Relaxed structures from a DFT study of an O vacancy in amorphous Ga-Zn oxide (Ga:Zn = 5:1)

They can include metastable forms and reference structures, such as a clean host or a free molecule. Learned potentials proposed many of the starting structures, and made any amorphous part.

A periodic cell (Ga60O101Zn12, charge +2), relaxed in r2SCAN:
173
Lattice="12.7669 0 0 0 12.7669 0 0 0 12.7669" pbc="T T T"
O 5.425 11.544 0.119
O 0.767 2.131 0.239
Ga 3.74 7.11 0.169
O 7.584 0.539 0.316
Ga 11.864 1.309 0.254
O 11.98 9.224 0.283
Ga 5.9 9.807 0.385
Ga 1.172 8.996 0.575
Ga 1.336 11.739 0.631
O 12.362 12.322 0.592
Ga 7.405 2.322 0.728
Zn 10.959 10.897 0.853
O 6.04 3.912 1.046
O 10.556 6.503 0.965
O 4.611 8.615 1.006
O 7.623 9.786 1.133
O 2.943 3.139 1.189
O 2.538 0.164 1.316
O 8.07 6.055 1.379
Zn 8.265 11.814 1.374
Zn 4.499 12.569 1.462
O 3.03 6.099 1.55
Ga 11.449 7.979 1.749
Ga 1.817 1.776 1.786
Ga 11.262 3.777 1.808
Ga 1.114 5.907 1.827
O 0.552 7.667 1.785
O 11.259 1.917 1.901
Ga 4.626 3.039 1.888
O 1.61 10.339 1.881
O 5.252 1.389 2.312
O 0.138 4.316 2.341
Ga 6.712 5.262 2.307
O 10.155 9.323 2.257
O 8.039 2.115 2.489
O 10.099 11.915 2.528
Ga 9.627 6.153 2.651
Ga 8.183 8.895 2.724
O 9.835 4.326 2.809
O 5.347 6.432 2.817
Ga 4.851 8.221 2.81
O 4.386 11.352 3.05
O 7.191 12.089 3.054
Ga 10.639 0.808 3.175
Ga 3.658 5.615 3.3
Ga 2.739 10.572 3.349
Ga 6.778 1.064 3.365
O 11.273 6.942 3.35
O 6.332 9.124 3.356
O 4.343 3.886 3.531
O 1.483 2.074 3.554
O 8.513 7.272 3.644
O 1.754 5.547 3.662
O 7.083 4.221 3.784
O 3.376 8.834 3.765
Ga 10.256 10.54 3.826
Ga 6.015 10.891 3.777
Ga 8.771 3.25 3.96
Ga 0.73 3.862 4.125
O 11.985 0.316 4.39
O 9.597 1.534 4.502
O 8.694 9.692 4.47
O 1.859 11.755 4.636
O 11.691 9.701 4.714
Ga 0.972 0.733 4.763
O 11.94 3.27 4.817
Ga 11.823 7.804 4.827
Ga 5.586 3.497 4.893
O 6.364 1.748 5.049
O 3.768 6.369 5.053
Ga 8.747 7.985 5.448
O 6.53 11.01 5.531
O 9.998 11.614 5.541
O 9.218 4.055 5.605
Ga 1.945 6.152 5.551
O 0.569 7.361 5.681
Zn 3.723 8.385 5.688
O 1.623 4.332 5.827
Ga 10.73 0.583 5.861
O 10.451 7.422 6.049
Ga 10.885 3.58 6.232
O 3.801 10.27 6.166
Ga 8.329 10.998 6.224
O 4.216 2.616 6.265
O 6.157 4.489 6.321
Zn 5.332 6.161 6.263
O 7.481 6.984 6.338
Ga 11.827 10.625 6.34
O 1.331 1.511 6.412
Ga 2.195 11.07 6.358
Zn 8.017 5.113 6.588
Ga 5.633 1.488 6.81
Ga 2.477 2.967 6.751
O 0.802 9.925 6.804
Ga 5.327 10.96 6.881
O 12.149 12.373 6.912
O 5.095 7.889 7.077
O 8.425 9.264 7.08
O 10.57 1.899 7.159
O 2.557 7.466 7.159
O 11.36 4.786 7.522
O 7.971 12.253 7.502
O 4.994 12.663 7.473
Ga 10.979 6.582 7.635
Ga 0.946 8.251 7.625
Ga 6.823 8.302 7.674
O 2.392 12.257 7.717
O 10.945 10.088 7.849
Ga 0.772 0.299 7.957
O 6.516 2.296 8.171
O 4.499 5.513 8.317
O 12.656 6.918 8.305
O 6.059 10.04 8.294
O 2.141 3.766 8.432
Zn 5.968 4.198 8.397
Zn 0.35 4.967 8.541
Ga 3.828 7.245 8.523
O 7.958 4.724 8.585
Zn 8.214 2.677 8.778
O 9.758 7.288 8.84
Ga 9.563 9.185 8.761
Ga 10.976 1.537 8.963
Ga 3.858 12.507 8.97
O 0.037 1.566 9.053
O 7.105 7.405 9.248
Ga 7.463 11.748 9.15
Ga 11.542 11.094 9.342
O 1.339 8.813 9.501
O 0.494 11.643 9.465
Ga 3.396 4.665 9.613
O 3.319 1.285 9.696
O 9.809 2.713 9.73
Ga 8.512 6.109 9.699
O 10.532 12.611 9.668
O 2.476 6.26 9.771
O 8.417 10.256 9.755
O 3.452 10.868 9.776
Zn 1.245 2.712 9.914
O 4.515 8.237 9.911
Ga 5.133 10.02 9.985
O 5.739 11.869 10.089
Ga 1.708 10.478 10.203
O 5.091 3.871 10.288
O 12.761 4.227 10.301
O 10.942 9.64 10.264
O 7.869 0.287 10.477
Ga 1.337 7.35 10.659
Ga 6.042 7.409 10.808
Ga 4.274 2.284 10.86
O 2.702 3.433 11.096
O 9.908 5.323 11.088
O 12.345 7.025 11.215
Ga 9.487 0.009 11.269
O 7.474 6.134 11.344
O 6.318 9.24 11.422
Ga 9.76 3.334 11.509
Ga 11.174 8.404 11.53
Ga 11.969 5.209 11.634
Ga 6.332 0.054 11.709
Zn 8.464 9.745 11.655
Zn 6.251 4.61 11.832
O 4.971 6.301 11.901
O 9.402 8.071 11.874
O 10.397 1.455 11.97
O 5.3 1.549 12.121
O 8.023 3.375 12.142
O 1.524 10.505 12.052
O 2.219 7.907 12.225
O 9.456 11.33 12.433
Ga 9.016 6.351 12.519
Ga 1.731 3.727 12.613
O 11.159 3.853 12.721
O 0.869 5.29 12.759

A periodic cell (Ga60O101Zn12, charge +2), relaxed in HSE06:
173
Lattice="12.7669 0 0 0 12.7669 0 0 0 12.7669" pbc="T T T"
O 5.44 11.543 0.126
Ga 3.752 7.118 0.179
O 7.576 0.552 0.324
Ga 11.865 1.297 0.264
O 0.762 2.129 0.253
O 11.984 9.214 0.282
Ga 5.912 9.807 0.382
Ga 1.17 8.991 0.581
Ga 1.336 11.729 0.636
O 12.368 12.316 0.604
Ga 7.42 2.33 0.733
Zn 10.957 10.891 0.866
O 6.043 3.908 1.047
O 10.548 6.515 0.971
O 4.629 8.616 1.012
O 7.63 9.788 1.134
O 2.946 3.127 1.187
O 2.534 0.158 1.308
O 8.073 6.037 1.376
Zn 8.26 11.826 1.377
O 3.034 6.103 1.55
Zn 4.498 12.563 1.466
Ga 1.824 1.767 1.785
Ga 11.26 3.774 1.803
Ga 1.118 5.901 1.822
O 0.548 7.656 1.777
Ga 11.449 7.981 1.75
O 11.245 1.916 1.896
Ga 4.629 3.04 1.883
O 1.621 10.331 1.883
O 5.245 1.393 2.311
O 0.126 4.322 2.347
Ga 6.711 5.261 2.307
O 10.171 9.339 2.263
O 8.028 2.126 2.497
O 10.099 11.921 2.543
Ga 9.629 6.157 2.646
Ga 8.194 8.909 2.724
O 9.844 4.332 2.815
O 5.347 6.435 2.813
Ga 4.866 8.226 2.813
O 4.387 11.354 3.06
O 7.181 12.101 3.056
Ga 10.645 0.811 3.18
Ga 3.66 5.616 3.294
O 6.34 9.138 3.348
Ga 6.767 1.072 3.362
O 11.267 6.961 3.352
Ga 2.747 10.568 3.353
O 1.473 2.061 3.548
O 4.358 3.895 3.521
O 1.758 5.53 3.647
O 8.521 7.285 3.629
O 7.088 4.223 3.781
O 3.397 8.841 3.769
Ga 10.258 10.551 3.839
Ga 6.018 10.896 3.78
Ga 8.777 3.255 3.958
Ga 0.725 3.849 4.118
O 11.986 0.321 4.394
O 9.607 1.543 4.5
O 8.701 9.692 4.466
O 1.86 11.746 4.639
O 11.686 9.711 4.73
Ga 0.975 0.725 4.765
O 11.946 3.27 4.833
Ga 11.828 7.814 4.827
Ga 5.592 3.497 4.885
O 6.345 1.748 5.045
O 3.746 6.372 5.045
Ga 8.752 7.994 5.439
Ga 1.93 6.144 5.523
O 6.535 11.01 5.532
O 9.986 11.623 5.546
O 9.21 4.047 5.61
O 0.577 7.363 5.666
Zn 3.721 8.391 5.7
O 1.625 4.328 5.809
Ga 10.731 0.583 5.859
O 10.454 7.433 6.042
Ga 10.877 3.578 6.231
O 3.806 10.277 6.173
Ga 8.328 11.003 6.238
O 4.209 2.624 6.265
O 6.145 4.494 6.31
Zn 5.268 6.134 6.293
O 7.496 6.999 6.331
O 1.346 1.499 6.409
Ga 11.833 10.622 6.355
Ga 2.197 11.065 6.361
Zn 7.998 5.125 6.565
Ga 2.47 2.968 6.743
Ga 5.616 1.498 6.811
O 0.805 9.918 6.81
Ga 5.335 10.969 6.882
O 12.155 12.371 6.9
O 5.097 7.877 7.078
O 8.423 9.27 7.079
O 10.572 1.894 7.161
O 2.562 7.473 7.169
O 11.349 4.798 7.508
O 7.953 12.241 7.518
O 4.983 12.667 7.468
Ga 10.974 6.591 7.623
Ga 0.959 8.252 7.638
Ga 6.824 8.294 7.665
O 2.381 12.242 7.725
O 10.937 10.103 7.857
Ga 0.767 0.29 7.955
O 6.521 2.303 8.154
O 4.486 5.509 8.308
O 12.649 6.927 8.286
O 6.05 10.031 8.286
O 2.132 3.768 8.422
Zn 5.965 4.195 8.397
Zn 0.324 4.973 8.543
Ga 3.829 7.245 8.528
O 7.955 4.734 8.575
Zn 8.227 2.705 8.744
O 9.753 7.288 8.83
Ga 9.56 9.183 8.755
Ga 10.974 1.526 8.964
Ga 3.852 12.503 8.967
O 0.033 1.549 9.052
O 7.104 7.405 9.244
Ga 7.463 11.736 9.166
Ga 11.535 11.087 9.357
O 1.344 8.809 9.513
O 0.487 11.628 9.469
Ga 3.382 4.66 9.603
O 3.327 1.282 9.683
O 9.805 2.696 9.734
Ga 8.508 6.113 9.693
O 10.535 12.608 9.68
O 2.486 6.26 9.784
O 8.419 10.243 9.755
O 3.451 10.872 9.785
Zn 1.234 2.716 9.899
O 4.522 8.237 9.907
Ga 5.134 10.019 9.977
O 5.74 11.861 10.088
Ga 1.709 10.478 10.21
O 5.07 3.877 10.284
O 12.756 4.228 10.297
O 10.944 9.624 10.262
O 7.868 0.258 10.501
Ga 1.353 7.352 10.673
Ga 4.268 2.282 10.848
Ga 6.049 7.419 10.807
O 2.691 3.419 11.091
O 9.908 5.324 11.088
O 12.359 7.019 11.219
Ga 9.492 0.014 11.278
O 7.479 6.137 11.336
O 6.314 9.241 11.42
Ga 9.763 3.337 11.505
Ga 11.182 8.393 11.529
Ga 11.976 5.205 11.634
Ga 6.329 0.055 11.713
Zn 8.486 9.745 11.655
Zn 6.247 4.62 11.833
O 4.985 6.32 11.909
O 9.413 8.065 11.876
O 10.412 1.455 11.968
O 5.292 1.545 12.1
O 1.522 10.501 12.057
O 8.034 3.378 12.151
O 2.226 7.907 12.239
O 9.464 11.337 12.439
Ga 9.017 6.348 12.516
Ga 1.735 3.711 12.613
O 11.153 3.863 12.721
O 0.872 5.27 12.765

A periodic cell (Ga60O101Zn12, charge +2), relaxed in r2SCAN:
173
Lattice="12.7669 0 0 0 12.7669 0 0 0 12.7669" pbc="T T T"
O 0.834 5.3 0.015
O 5.376 11.536 0.118
Ga 3.712 7.07 0.16
O 7.523 0.548 0.303
Ga 11.824 1.319 0.27
O 0.727 2.144 0.258
O 11.943 9.239 0.294
Ga 5.862 9.8 0.378
Ga 1.142 8.995 0.571
Ga 1.301 11.744 0.621
O 12.327 12.328 0.581
Ga 7.365 2.334 0.726
Zn 10.916 10.915 0.841
O 5.999 3.882 1.041
O 10.5 6.541 0.984
O 4.615 8.563 0.992
O 7.582 9.793 1.13
O 2.917 3.134 1.212
O 2.499 0.168 1.318
O 8.02 6.046 1.406
Zn 8.219 11.824 1.358
Zn 4.461 12.585 1.453
O 3.016 6.083 1.567
Ga 1.78 1.778 1.799
Ga 11.219 3.788 1.827
Ga 1.095 5.918 1.846
O 0.52 7.674 1.789
Ga 11.417 7.999 1.76
O 11.235 1.931 1.921
Ga 4.6 3.027 1.93
O 1.574 10.339 1.868
O 5.235 1.375 2.349
Ga 6.678 5.205 2.332
O 10.112 9.347 2.269
O 0.081 4.351 2.369
O 8.056 2.084 2.462
O 10.049 11.939 2.522
Ga 9.588 6.17 2.663
Ga 8.143 8.912 2.718
O 9.789 4.342 2.818
O 5.323 6.392 2.85
Ga 4.828 8.182 2.803
O 4.336 11.351 3.032
O 7.171 12.072 3.061
Ga 10.563 0.837 3.177
Ga 3.642 5.57 3.337
Ga 2.7 10.558 3.338
Ga 6.787 1.062 3.361
O 11.233 6.972 3.365
O 6.292 9.121 3.357
O 1.433 2.087 3.562
O 4.299 3.827 3.591
O 1.736 5.535 3.672
O 8.485 7.303 3.652
O 3.35 8.818 3.742
O 7.002 4.107 3.78
Ga 10.22 10.574 3.818
Ga 5.957 10.891 3.751
Ga 8.719 3.271 3.974
Ga 0.658 3.87 4.139
O 11.926 0.323 4.375
O 9.526 1.543 4.522
O 8.649 9.727 4.481
O 1.802 11.756 4.613
O 11.638 9.743 4.726
Ga 0.915 0.744 4.762
O 11.873 3.233 4.813
Ga 11.787 7.841 4.835
Ga 5.461 3.357 5.043
O 6.372 1.621 5.113
O 3.727 6.345 5.085
Ga 8.721 7.997 5.445
O 6.444 11.032 5.524
O 9.184 4.106 5.595
Ga 1.889 6.166 5.554
O 9.923 11.662 5.562
O 0.547 7.414 5.662
Zn 3.683 8.345 5.668
Ga 10.711 0.62 5.858
O 1.462 4.382 5.866
O 10.422 7.468 6.067
O 3.711 10.231 6.137
Ga 8.261 10.971 6.128
Ga 10.835 3.608 6.229
O 6.193 4.494 6.295
Zn 5.284 6.125 6.323
Ga 2.127 11.078 6.333
O 1.294 1.549 6.399
O 7.461 7.028 6.351
Ga 11.791 10.657 6.352
O 4.181 2.896 6.46
Zn 7.996 5.145 6.647
Ga 2.397 3.038 6.755
O 0.747 9.944 6.819
Ga 6.463 0.91 6.88
Ga 5.217 10.89 6.874
O 12.135 12.41 6.883
O 5.063 7.897 7.082
O 8.386 9.331 7.085
O 10.516 1.923 7.163
O 2.514 7.477 7.163
O 7.764 12.351 7.407
O 4.993 12.636 7.421
O 11.333 4.811 7.51
Ga 10.938 6.599 7.647
Ga 0.913 8.269 7.631
Ga 6.797 8.304 7.676
O 2.358 12.282 7.667
Ga 0.749 0.342 7.946
O 10.905 10.164 7.867
Zn 5.403 3.71 7.982
O 6.663 2.214 8.108
O 4.433 5.492 8.272
O 12.623 6.936 8.302
O 6.044 10.062 8.292
O 2.06 3.798 8.458
Zn 0.312 4.982 8.534
Ga 3.785 7.23 8.518
O 8.129 4.849 8.564
Zn 8.197 2.958 8.835
Ga 9.546 9.232 8.754
O 9.769 7.364 8.867
Ga 3.824 12.543 8.895
Ga 10.929 1.579 8.966
O 12.758 1.591 9.046
Ga 7.38 11.752 9.159
O 7.117 7.482 9.276
Ga 11.517 11.14 9.371
O 1.3 8.832 9.506
O 0.473 11.679 9.457
Ga 3.356 4.675 9.623
O 3.232 1.258 9.7
Ga 8.518 6.187 9.725
O 8.405 10.327 9.723
O 3.417 10.878 9.696
O 10.482 12.648 9.664
O 9.804 2.75 9.78
O 2.454 6.279 9.787
Zn 1.169 2.748 9.938
O 4.486 8.236 9.896
Ga 5.079 10.023 9.973
O 5.684 11.878 10.086
O 5.027 3.779 10.175
Ga 1.685 10.504 10.187
O 12.705 4.265 10.309
O 10.906 9.689 10.289
O 7.813 0.284 10.467
Ga 1.307 7.37 10.664
Ga 6.007 7.408 10.799
Ga 4.183 2.258 10.866
O 2.65 3.442 11.115
O 9.888 5.366 11.139
O 12.318 7.054 11.233
Ga 9.433 0.038 11.267
O 7.435 6.147 11.35
O 6.284 9.253 11.408
Ga 9.732 3.36 11.541
Ga 11.134 8.425 11.531
Zn 8.422 9.768 11.63
Ga 6.271 0.059 11.709
Zn 6.216 4.577 11.739
Ga 11.926 5.237 11.652
O 4.912 6.257 11.844
O 9.356 8.093 11.866
O 10.336 1.461 12.014
O 1.502 10.513 12.038
O 5.208 1.527 12.13
O 7.969 3.377 12.118
O 2.199 7.906 12.234
O 9.406 11.345 12.425
Ga 8.961 6.376 12.544
Ga 1.702 3.737 12.644
O 11.13 3.864 12.743

A periodic cell (Ga60O101Zn12, charge +2), relaxed in HSE06:
173
Lattice="12.7669 0 0 0 12.7669 0 0 0 12.7669" pbc="T T T"
O 0.836 5.281 0.021
O 5.396 11.535 0.126
Ga 3.725 7.078 0.17
O 7.515 0.564 0.306
Ga 11.825 1.308 0.282
O 0.721 2.141 0.275
O 11.944 9.231 0.293
Ga 5.875 9.8 0.374
Ga 1.139 8.991 0.577
Ga 1.3 11.734 0.627
O 12.331 12.323 0.594
Ga 7.381 2.345 0.733
Zn 10.912 10.912 0.853
O 6.003 3.876 1.045
O 10.49 6.556 0.989
O 4.631 8.566 0.998
O 7.589 9.796 1.132
O 2.921 3.123 1.212
O 2.495 0.162 1.309
O 8.023 6.029 1.403
Zn 8.211 11.837 1.358
Zn 4.461 12.58 1.455
O 3.02 6.085 1.564
Ga 1.788 1.768 1.799
Ga 11.217 3.786 1.825
Ga 1.098 5.913 1.841
O 0.515 7.665 1.782
Ga 11.415 8.004 1.762
O 11.218 1.931 1.917
Ga 4.603 3.026 1.928
O 1.582 10.332 1.871
Ga 6.678 5.204 2.335
O 10.126 9.364 2.276
O 5.227 1.377 2.353
O 0.07 4.356 2.375
O 8.046 2.092 2.471
O 10.049 11.946 2.538
Ga 9.589 6.174 2.658
Ga 8.154 8.928 2.718
O 9.797 4.35 2.825
O 5.323 6.395 2.845
Ga 4.844 8.188 2.806
O 4.336 11.354 3.04
O 7.161 12.084 3.061
Ga 10.569 0.84 3.184
Ga 3.644 5.572 3.33
O 6.301 9.136 3.348
Ga 2.707 10.555 3.341
Ga 6.777 1.069 3.361
O 11.226 6.992 3.367
O 1.426 2.073 3.556
O 4.313 3.836 3.582
O 8.494 7.319 3.636
O 1.741 5.52 3.655
O 3.372 8.826 3.745
O 7.007 4.11 3.779
Ga 10.222 10.585 3.831
Ga 5.959 10.898 3.751
Ga 8.723 3.278 3.974
Ga 0.654 3.856 4.131
O 11.928 0.329 4.38
O 9.535 1.553 4.52
O 8.655 9.73 4.481
O 1.803 11.748 4.617
O 11.633 9.752 4.741
Ga 0.918 0.737 4.765
O 11.88 3.232 4.828
Ga 11.792 7.85 4.835
Ga 5.458 3.351 5.041
O 6.361 1.618 5.114
O 3.707 6.35 5.075
Ga 8.726 8.003 5.434
Ga 1.876 6.158 5.525
O 6.446 11.035 5.522
O 9.18 4.1 5.598
O 0.556 7.414 5.647
O 9.911 11.671 5.567
Zn 3.68 8.347 5.679
O 1.471 4.375 5.844
Ga 10.711 0.62 5.857
O 10.425 7.479 6.06
O 3.714 10.234 6.144
Ga 8.259 10.974 6.137
Ga 10.829 3.607 6.228
O 6.178 4.496 6.287
Zn 5.232 6.103 6.339
O 7.475 7.041 6.342
Ga 2.127 11.071 6.333
O 1.309 1.536 6.398
O 4.17 2.899 6.45
Ga 11.798 10.654 6.366
Zn 7.979 5.153 6.63
Ga 2.389 3.038 6.749
O 0.75 9.935 6.823
Ga 6.454 0.909 6.884
Ga 5.223 10.892 6.872
O 12.142 12.407 6.871
O 5.066 7.882 7.082
O 8.383 9.337 7.085
O 10.523 1.918 7.165
O 2.518 7.482 7.172
O 7.744 12.346 7.414
O 4.988 12.632 7.424
O 11.328 4.825 7.492
Ga 10.934 6.609 7.636
Ga 0.926 8.27 7.646
Ga 6.798 8.294 7.667
O 2.347 12.266 7.673
Ga 0.745 0.334 7.945
O 10.899 10.179 7.874
Zn 5.39 3.695 7.971
O 6.67 2.219 8.097
O 4.415 5.484 8.265
O 12.616 6.947 8.285
O 6.035 10.049 8.282
O 2.046 3.801 8.449
O 8.15 4.861 8.55
Zn 0.288 4.992 8.535
Ga 3.787 7.227 8.522
Ga 9.543 9.234 8.745
Zn 8.204 2.977 8.822
O 9.767 7.368 8.857
Ga 3.815 12.535 8.891
Ga 10.926 1.571 8.967
O 12.753 1.573 9.047
Ga 7.382 11.75 9.168
O 7.117 7.48 9.27
Ga 11.511 11.136 9.386
O 1.308 8.829 9.519
O 0.467 11.664 9.46
Ga 3.339 4.668 9.614
O 3.24 1.256 9.682
Ga 8.518 6.192 9.718
O 8.405 10.322 9.718
O 3.42 10.882 9.711
O 10.485 12.646 9.676
O 9.799 2.732 9.787
O 2.462 6.278 9.802
Zn 1.151 2.755 9.926
O 4.495 8.234 9.89
Ga 5.083 10.02 9.965
O 5.694 11.865 10.086
O 5 3.783 10.174
Ga 1.687 10.504 10.195
O 12.694 4.269 10.305
O 10.906 9.678 10.288
O 7.813 0.269 10.482
Ga 1.322 7.372 10.678
Ga 6.015 7.416 10.797
Ga 4.17 2.255 10.855
O 2.633 3.425 11.112
O 9.891 5.368 11.142
O 12.331 7.051 11.238
Ga 9.436 0.046 11.274
O 7.442 6.149 11.34
O 6.282 9.252 11.407
Ga 9.737 3.364 11.539
Ga 11.141 8.418 11.53
Zn 8.444 9.77 11.624
Ga 6.267 0.062 11.71
Zn 6.213 4.588 11.742
Ga 11.93 5.236 11.653
O 4.929 6.277 11.856
O 9.364 8.089 11.866
O 10.351 1.462 12.013
O 1.498 10.509 12.044
O 5.193 1.517 12.109
O 7.981 3.383 12.127
O 2.206 7.907 12.248
O 9.41 11.355 12.429
Ga 8.962 6.375 12.542
Ga 1.703 3.722 12.647
O 11.124 3.875 12.746

A periodic cell (Ga60O101Zn12), relaxed in r2SCAN:
173
Lattice="12.7669 0 0 0 12.7669 0 0 0 12.7669" pbc="T T T"
O 5.458 11.514 0.061
O 12.239 12.156 0.134
O 10.986 3.905 0.167
O 0.809 5.21 0.175
Ga 3.764 7.023 0.189
O 7.601 0.507 0.302
O 12.007 9.178 0.281
O 0.557 2.187 0.356
Ga 5.906 9.781 0.363
Ga 11.78 1.121 0.516
Ga 7.167 2.281 0.642
Ga 1.222 8.969 0.584
O 2.699 0.258 0.691
Ga 1.282 11.782 0.681
Zn 10.945 10.843 0.813
O 10.583 6.515 0.903
O 5.909 3.955 1.042
O 4.655 8.553 0.991
O 7.602 9.758 1.143
O 2.829 3.09 1.246
O 8.085 5.995 1.329
Zn 4.428 12.538 1.348
Zn 8.291 11.816 1.398
O 3.054 6.068 1.6
Ga 1.768 1.58 1.717
Ga 11.475 7.985 1.725
O 0.573 7.632 1.807
Ga 4.514 3.046 1.91
O 1.692 10.287 1.864
Ga 11.223 3.62 1.966
Ga 1.112 5.858 1.954
O 0.705 0.084 2.235
O 5.203 1.381 2.203
O 11.1 1.787 2.16
O 10.169 9.351 2.215
Ga 6.681 5.247 2.262
O 7.903 2.216 2.402
O 12.759 4.326 2.61
Ga 9.637 6.143 2.606
O 10.084 11.954 2.61
Ga 8.166 8.888 2.704
Ga 4.878 8.203 2.81
O 9.833 4.34 2.935
O 5.36 6.428 2.86
O 4.366 11.34 3
O 7.176 12.114 3.031
Ga 6.724 1.095 3.27
O 11.232 6.994 3.323
Ga 2.765 10.465 3.348
Ga 3.676 5.623 3.373
O 6.318 9.146 3.374
Ga 10.441 0.744 3.581
O 1.591 2.079 3.642
O 4.327 3.883 3.564
O 8.494 7.255 3.581
O 1.797 5.487 3.702
Ga 6.001 10.919 3.749
O 7.029 4.304 3.816
O 3.401 8.755 3.779
Ga 10.271 10.512 3.816
Ga 8.635 3.306 3.944
Ga 0.938 0.339 4.005
Ga 0.796 3.726 4.223
O 8.672 9.661 4.424
O 11.983 0.442 4.629
O 1.869 11.611 4.619
O 9.209 1.614 4.663
O 11.756 9.776 4.693
Ga 11.81 7.894 4.787
O 6.277 1.744 4.942
Ga 5.564 3.531 4.925
O 11.991 3.163 5.236
O 3.738 6.32 5.168
Ga 8.742 7.974 5.403
O 6.53 11.07 5.514
O 10.033 11.569 5.452
O 9.13 4.137 5.626
Ga 1.902 6.12 5.604
O 0.534 7.313 5.59
Zn 3.66 8.352 5.73
O 1.627 4.299 5.876
O 10.44 7.495 6
O 3.73 10.281 6.138
Ga 8.388 10.977 6.121
Ga 12.125 1.453 6.201
O 4.171 2.56 6.228
O 7.425 7.067 6.291
Ga 11.684 10.899 6.322
Ga 10.741 3.881 6.385
O 6.122 4.424 6.426
Ga 2.112 11.08 6.423
Zn 7.929 5.22 6.618
Zn 5.156 6.028 6.568
Zn 8.641 1.397 6.691
Ga 5.581 1.472 6.723
O 1.171 1.613 6.703
Ga 2.469 2.94 6.823
O 0.678 10.015 6.845
Ga 5.268 10.954 6.821
O 5.009 7.927 7.091
O 8.404 9.32 7.056
O 2.385 7.511 7.234
O 12.212 12.525 7.176
O 10.609 2.076 7.277
O 8.146 12.321 7.414
O 5.054 12.655 7.482
O 11.167 5.146 7.643
Ga 0.68 8.275 7.642
Ga 6.762 8.354 7.59
O 7.024 2.077 7.66
Ga 11.288 7.044 7.674
O 2.464 12.293 7.74
O 10.874 10.294 7.871
O 6.056 10.097 8.24
Ga 0.902 0.312 8.28
O 2.501 3.613 8.519
O 4.634 5.706 8.469
Zn 6.549 3.733 8.57
O 8.114 4.88 8.553
Ga 3.679 7.302 8.592
Ga 9.532 9.318 8.724
O 9.839 7.457 8.865
Ga 3.94 12.463 9.021
Ga 10.989 1.563 9.129
Ga 7.489 11.873 9.087
O 7.113 7.586 9.22
O 0.059 1.646 9.255
Zn 10.931 4.546 9.434
Ga 11.568 11.178 9.384
Ga 3.585 4.674 9.591
Ga 8.479 6.32 9.593
O 1.265 8.743 9.557
O 0.554 11.633 9.579
Zn 1.074 3.223 9.717
O 8.39 10.369 9.717
O 3.398 1.17 9.831
O 2.511 6.215 9.831
O 3.462 10.809 9.772
O 10.531 12.665 9.795
O 10.043 2.889 9.916
O 4.489 8.277 9.94
Ga 5.172 10.025 9.958
O 5.747 11.899 10.037
O 5.246 3.73 10.168
O 10.938 9.723 10.285
Ga 1.735 10.397 10.288
O 7.875 0.299 10.486
O 12.559 4.369 10.497
Ga 1.35 7.265 10.714
Ga 6.003 7.407 10.751
Ga 4.238 2.285 10.939
O 9.973 5.38 11.1
O 2.772 3.52 11.173
O 12.34 7.026 11.238
O 7.491 6.192 11.262
Ga 9.447 0.015 11.381
O 6.344 9.235 11.397
Ga 11.191 8.443 11.497
Zn 8.435 9.755 11.591
Ga 6.355 0.036 11.693
Ga 9.713 3.211 11.716
Zn 6.308 4.603 11.76
O 4.988 6.25 11.862
O 9.409 8.113 11.86
Ga 11.895 5.294 11.978
O 5.453 1.634 12.126
O 1.558 10.434 12.111
O 10.287 1.423 12.215
O 7.943 3.402 12.173
O 2.243 7.818 12.261
Ga 9.004 6.387 12.467
O 9.383 11.282 12.465
Ga 1.66 3.631 12.628
